Relaxed structures: Fm-3m Pt(111) on Fm-3m Li2Te(111)

19 cells of Pt(111) on 7 of Li2Te(111), with [2-53] along [2-31]; the film is strained by +0.0% and +0.0% in the plane and +0.2% along its normal. The learned potential PET-MAD placed the film on the substrate, for up to three pairs of terminations. DFT then relaxed up to 6 Å on each side of the interface, with the rest of the substrate held and the rest of the film rigid, and the same atoms of each slab alone.

The interface (Li70Pt114Te35), relaxed in r2SCAN+rVV10:
219
Lattice="-2.2925 11.9119 0 -9.1698 -7.9413 0 0 0 43.2" pbc="T T F"
Li -9.163 -2.644 6.787
Li -4.578 -2.644 6.787
Li -6.871 1.326 6.787
Li -2.286 1.327 6.787
Li -9.163 5.297 6.787
Li -4.578 5.297 6.787
Li -2.286 9.268 6.787
Te -9.165 -5.293 7.454
Te -6.872 -1.322 7.454
Te -2.288 -1.322 7.454
Te -9.165 2.649 7.454
Te -4.58 2.649 7.454
Te -6.872 6.619 7.454
Te -2.288 6.619 7.454
Li -6.87 -3.966 8.42
Li -9.162 0.005 8.42
Li -4.577 0.005 8.42
Li -11.455 3.975 8.42
Li -6.87 3.975 8.42
Li -2.285 3.975 8.42
Li -4.577 7.946 8.42
Li -9.171 -5.295 10.265
Li -6.878 -1.324 10.265
Li -2.293 -1.324 10.265
Li -9.171 2.646 10.265
Li -4.586 2.646 10.265
Li -6.878 6.617 10.265
Li -2.293 6.617 10.265
Te -6.877 -3.971 11.203
Te -9.17 0 11.203
Te -4.585 0 11.203
Te 0 0 11.203
Te -6.877 3.971 11.203
Te -2.292 3.971 11.203
Te -4.585 7.941 11.203
Li -9.17 -2.647 12.139
Li -4.585 -2.647 12.139
Li -6.877 1.323 12.139
Li -2.292 1.323 12.139
Li -9.17 5.294 12.139
Li -4.585 5.294 12.139
Li -2.292 9.265 12.139
Li -6.877 -3.971 14.011
Li -9.17 0 14.011
Li -4.585 0 14.011
Li 0 0 14.011
Li -6.877 3.971 14.011
Li -2.292 3.971 14.011
Li -4.585 7.941 14.011
Te -9.17 -2.647 14.947
Te -4.585 -2.647 14.947
Te -6.877 1.323 14.947
Te -2.292 1.323 14.947
Te -9.17 5.294 14.947
Te -4.585 5.294 14.947
Te -2.292 9.265 14.947
Li -9.17 -5.294 15.883
Li -6.877 -1.324 15.883
Li -2.292 -1.324 15.883
Li -9.17 2.647 15.883
Li -4.585 2.647 15.883
Li -6.877 6.618 15.883
Li -2.292 6.618 15.883
Li -9.17 -2.647 17.754
Li -4.585 -2.647 17.754
Li -6.877 1.323 17.754
Li -2.292 1.323 17.754
Li -9.17 5.294 17.754
Li -4.585 5.294 17.754
Li -2.292 9.265 17.754
Te -9.163 -5.303 18.668
Te -6.87 -1.346 18.683
Te -2.316 -1.321 18.686
Te -9.168 2.647 18.68
Te -4.596 2.651 18.669
Te -6.858 6.635 18.692
Te -2.288 6.63 18.676
Li -9.135 -0.012 19.534
Li -0.027 -0.023 19.52
Li -6.883 4.008 19.538
Li -2.289 3.974 19.471
Li -6.864 -4.002 19.571
Li -4.614 0.011 19.561
Li -4.563 7.962 19.588
Li -9.159 -5.293 21.492
Li -6.847 -1.324 21.549
Li -9.169 2.647 21.524
Li -4.606 2.653 21.493
Li -2.291 6.633 21.512
Li -2.303 -1.345 21.555
Li -6.885 6.647 21.579
Te -2.298 3.971 22.248
Te -9.125 0.012 22.336
Te -6.92 3.992 22.345
Te -2.295 11.88 22.316
Te -6.908 -3.971 22.406
Te -4.575 0.045 22.394
Te -4.55 7.927 22.445
Li -9.289 -2.568 22.943
Li -2.174 1.363 22.91
Li -4.578 -2.623 23.025
Li -6.87 1.327 22.978
Li -4.619 5.156 22.952
Li -9.195 5.308 22.973
Li -2.253 9.273 22.98
Pt -0.764 -0.559 24.903
Pt -8.159 -0.394 24.906
Pt -2.215 4.002 24.943
Pt -6.899 5.036 24.905
Pt -6.701 -4.948 24.96
Pt -5.433 0.452 24.956
Pt -3.685 8.573 24.976
Pt -9.326 -5.804 25.094
Pt -6.074 -2.229 25.114
Pt -3.402 -1.446 25.099
Pt -10.146 1.498 25.14
Pt -7.537 2.364 25.142
Pt -4.865 3.159 25.097
Pt -1.625 6.726 25.094
Pt -6.348 7.758 25.083
Pt -8.729 -3.116 25.213
Pt -2.832 1.302 25.219
Pt -9.596 4.186 25.157
Pt -4.243 5.886 25.214
Pt -7.036 0.776 27.281
Pt -8.484 5.416 27.291
Pt -2.607 9.78 27.284
Pt -8.872 -7.365 27.394
Pt -8.224 -4.666 27.407
Pt -5.598 -3.789 27.367
Pt -7.661 -1.889 27.375
Pt -4.982 -1.082 27.376
Pt -2.306 -0.256 27.366
Pt -9.687 -0.049 27.395
Pt -4.431 1.621 27.404
Pt -1.724 2.495 27.381
Pt -9.092 2.673 27.433
Pt -6.442 3.536 27.395
Pt -3.776 4.328 27.383
Pt -1.159 5.181 27.375
Pt -5.86 6.207 27.36
Pt -3.17 7.104 27.407
Pt -5.252 8.936 27.375
Pt -7.752 -6.176 29.633
Pt -9.813 -4.289 29.626
Pt -7.154 -3.442 29.617
Pt -9.223 -1.574 29.634
Pt -6.562 -0.722 29.599
Pt -3.896 0.092 29.618
Pt -1.249 0.946 29.632
Pt -8.589 1.138 29.621
Pt -5.971 1.973 29.629
Pt -3.307 2.817 29.625
Pt -10.676 3.012 29.62
Pt -8.012 3.885 29.621
Pt -5.346 4.698 29.636
Pt -2.695 5.535 29.625
Pt -7.409 6.574 29.594
Pt -4.761 7.416 29.617
Pt -2.096 8.271 29.633
Pt -4.136 10.128 29.598
Pt -4.51 -2.614 29.65
Pt -9.332 -5.817 31.864
Pt -6.678 -4.981 31.864
Pt -8.729 -3.1 31.864
Pt -6.075 -2.264 31.864
Pt -3.42 -1.429 31.864
Pt -0.766 -0.593 31.864
Pt -8.126 -0.384 31.864
Pt -5.472 0.452 31.864
Pt -2.817 1.288 31.864
Pt -10.177 1.497 31.864
Pt -7.523 2.333 31.864
Pt -4.868 3.169 31.864
Pt -2.214 4.005 31.864
Pt -9.574 4.214 31.864
Pt -6.919 5.05 31.864
Pt -4.265 5.886 31.864
Pt -1.611 6.722 31.864
Pt -6.316 7.767 31.864
Pt -3.662 8.603 31.864
Pt -8.849 -7.35 34.115
Pt -8.246 -4.633 34.115
Pt -5.592 -3.797 34.115
Pt -7.643 -1.916 34.115
Pt -4.988 -1.08 34.115
Pt -2.334 -0.245 34.115
Pt -9.694 -0.036 34.115
Pt -7.039 0.8 34.115
Pt -4.385 1.636 34.115
Pt -1.731 2.472 34.115
Pt -9.091 2.681 34.115
Pt -6.436 3.517 34.115
Pt -3.782 4.353 34.115
Pt -1.127 5.189 34.115
Pt -8.487 5.398 34.115
Pt -5.833 6.234 34.115
Pt -3.179 7.07 34.115
Pt -5.23 8.95 34.115
Pt -2.575 9.787 34.115
Pt -7.766 -6.165 36.406
Pt -9.818 -4.285 36.406
Pt -7.163 -3.449 36.406
Pt -4.509 -2.613 36.406
Pt -9.214 -1.568 36.406
Pt -6.56 -0.732 36.406
Pt -3.906 0.104 36.406
Pt -1.251 0.94 36.406
Pt -8.611 1.149 36.406
Pt -5.957 1.985 36.406
Pt -3.302 2.821 36.406
Pt -10.662 3.03 36.406
Pt -8.008 3.866 36.406
Pt -5.353 4.702 36.406
Pt -2.699 5.538 36.406
Pt -7.405 6.582 36.406
Pt -4.75 7.418 36.406
Pt -2.096 8.254 36.406
Pt -4.147 10.135 36.406

The strained slab of Fm-3m Pt(111) alone (Pt114), relaxed in r2SCAN+rVV10:
114
Lattice="-2.2925 11.9119 0 -9.1698 -7.9413 0 0 0 25.6" pbc="T T F"
Pt -9.327 -5.816 7.133
Pt -6.673 -4.979 7.133
Pt -8.724 -3.099 7.133
Pt -6.07 -2.263 7.133
Pt -3.415 -1.427 7.133
Pt -0.761 -0.591 7.133
Pt -8.121 -0.382 7.133
Pt -5.466 0.454 7.133
Pt -2.812 1.29 7.133
Pt -10.172 1.499 7.133
Pt -7.518 2.335 7.133
Pt -4.863 3.171 7.133
Pt -2.209 4.007 7.133
Pt -9.569 4.216 7.133
Pt -6.914 5.051 7.133
Pt -4.26 5.887 7.133
Pt -1.605 6.723 7.133
Pt -6.311 7.768 7.133
Pt -3.657 8.604 7.133
Pt -8.843 -7.351 9.424
Pt -8.24 -4.634 9.424
Pt -5.585 -3.798 9.424
Pt -7.637 -1.917 9.424
Pt -4.982 -1.081 9.424
Pt -2.328 -0.246 9.424
Pt -9.688 -0.036 9.424
Pt -7.033 0.799 9.424
Pt -4.379 1.635 9.424
Pt -1.724 2.471 9.424
Pt -9.085 2.68 9.424
Pt -6.43 3.516 9.424
Pt -3.776 4.352 9.424
Pt -1.121 5.188 9.424
Pt -8.481 5.397 9.424
Pt -5.827 6.233 9.424
Pt -3.172 7.069 9.424
Pt -5.223 8.95 9.424
Pt -2.569 9.786 9.424
Pt -7.757 -6.166 11.675
Pt -9.808 -4.286 11.675
Pt -7.153 -3.45 11.675
Pt -4.499 -2.614 11.675
Pt -9.204 -1.569 11.675
Pt -6.55 -0.733 11.675
Pt -3.896 0.103 11.675
Pt -1.241 0.939 11.675
Pt -8.601 1.148 11.675
Pt -5.947 1.984 11.675
Pt -3.292 2.82 11.675
Pt -10.652 3.029 11.675
Pt -7.998 3.865 11.675
Pt -5.343 4.701 11.675
Pt -2.689 5.537 11.675
Pt -7.395 6.581 11.675
Pt -4.74 7.417 11.675
Pt -2.086 8.253 11.675
Pt -4.137 10.134 11.675
Pt -9.322 -5.818 13.925
Pt -6.668 -4.982 13.925
Pt -8.719 -3.101 13.925
Pt -6.064 -2.265 13.925
Pt -3.41 -1.429 13.925
Pt -0.756 -0.593 13.925
Pt -8.116 -0.384 13.925
Pt -5.461 0.452 13.925
Pt -2.807 1.288 13.925
Pt -10.167 1.497 13.925
Pt -7.512 2.333 13.925
Pt -4.858 3.169 13.925
Pt -2.204 4.005 13.925
Pt -9.563 4.214 13.925
Pt -6.909 5.049 13.925
Pt -4.255 5.885 13.925
Pt -1.6 6.721 13.925
Pt -6.306 7.766 13.925
Pt -3.651 8.602 13.925
Pt -8.839 -7.35 16.176
Pt -8.236 -4.634 16.176
Pt -5.581 -3.798 16.176
Pt -7.632 -1.917 16.176
Pt -4.978 -1.081 16.176
Pt -2.324 -0.245 16.176
Pt -9.683 -0.036 16.176
Pt -7.029 0.8 16.176
Pt -4.375 1.636 16.176
Pt -1.72 2.472 16.176
Pt -9.08 2.681 16.176
Pt -6.426 3.517 16.176
Pt -3.771 4.353 16.176
Pt -1.117 5.189 16.176
Pt -8.477 5.397 16.176
Pt -5.822 6.233 16.176
Pt -3.168 7.069 16.176
Pt -5.219 8.95 16.176
Pt -2.565 9.786 16.176
Pt -7.756 -6.166 18.467
Pt -9.807 -4.285 18.467
Pt -7.153 -3.449 18.467
Pt -4.498 -2.613 18.467
Pt -9.204 -1.568 18.467
Pt -6.55 -0.732 18.467
Pt -3.895 0.104 18.467
Pt -1.241 0.94 18.467
Pt -8.601 1.149 18.467
Pt -5.946 1.984 18.467
Pt -3.292 2.82 18.467
Pt -10.652 3.029 18.467
Pt -7.997 3.865 18.467
Pt -5.343 4.701 18.467
Pt -2.689 5.537 18.467
Pt -7.394 6.582 18.467
Pt -4.74 7.418 18.467
Pt -2.085 8.254 18.467
Pt -4.136 10.135 18.467
